Relaxed crystal structures

CePH (P63/mmc), relaxed in r2SCAN+rVV10:
{"group": "P6_3/mmc", "cell": {"a": 3.924, "c": 7.222}, "sites": [["Ce", "2c", "1/3", "2/3", 0.25], ["P", "2a", 0, 0, 0], ["H", "2d", "1/3", "2/3", 0.75]]}

CePdP (P63/mmc), relaxed in r2SCAN+rVV10:
{"group": "P6_3/mmc", "cell": {"a": 4.232, "c": 7.826}, "sites": [["Ce", "2a", 0, 0, 0], ["Pd", "2d", "1/3", "2/3", 0.75], ["P", "2c", "1/3", "2/3", 0.25]]}

CeAuSb (P63/mmc), relaxed in r2SCAN+rVV10:
{"group": "P6_3/mmc", "cell": {"a": 4.637, "c": 8.322}, "sites": [["Ce", "2a", 0, 0, 0], ["Au", "2d", "1/3", "2/3", 0.75], ["Sb", "2c", "1/3", "2/3", 0.25]]}

CeRhSb (P63/mmc), relaxed in r2SCAN+rVV10:
{"group": "P6_3/mmc", "cell": {"a": 4.546, "c": 7.716}, "sites": [["Ce", "2a", 0, 0, 0], ["Rh", "2d", "1/3", "2/3", 0.75], ["Sb", "2c", "1/3", "2/3", 0.25]]}

CeAsH (P63/mmc), relaxed in r2SCAN+rVV10:
{"group": "P6_3/mmc", "cell": {"a": 3.969, "c": 7.537}, "sites": [["Ce", "2c", "1/3", "2/3", 0.25], ["As", "2a", 0, 0, 0], ["H", "2d", "1/3", "2/3", 0.75]]}

CeHTe (P63/mmc), relaxed in r2SCAN+rVV10:
{"group": "P6_3/mmc", "cell": {"a": 4.163, "c": 8.727}, "sites": [["Ce", "2c", "1/3", "2/3", 0.25], ["Te", "2a", 0, 0, 0], ["H", "2d", "1/3", "2/3", 0.75]]}

CeSbH (P63/mmc), relaxed in r2SCAN+rVV10:
{"group": "P6_3/mmc", "cell": {"a": 4.063, "c": 8.437}, "sites": [["Ce", "2c", "1/3", "2/3", 0.25], ["Sb", "2a", 0, 0, 0], ["H", "2d", "1/3", "2/3", 0.75]]}

Ce2In (P63/mmc), relaxed in r2SCAN+rVV10:
{"group": "P6_3/mmc", "cell": {"a": 5.523, "c": 6.674}, "sites": [["Ce", "2a", 0, 0, 0], ["Ce", "2d", "1/3", "2/3", 0.75], ["In", "2c", "1/3", "2/3", 0.25]]}

La2In (P63/mmc), no spin, relaxed in r2SCAN+rVV10:
{"group": "P6_3/mmc", "cell": {"a": 5.604, "c": 7.096}, "sites": [["La", "2a", 0, 0, 0], ["La", "2d", "1/3", "2/3", 0.75], ["In", "2c", "1/3", "2/3", 0.25]]}

CePdBi (P63/mmc), relaxed in r2SCAN+rVV10:
{"group": "P6_3/mmc", "cell": {"a": 4.71, "c": 7.958}, "sites": [["Ce", "2a", 0, 0, 0], ["Pd", "2d", "1/3", "2/3", 0.75], ["Bi", "2c", "1/3", "2/3", 0.25]]}
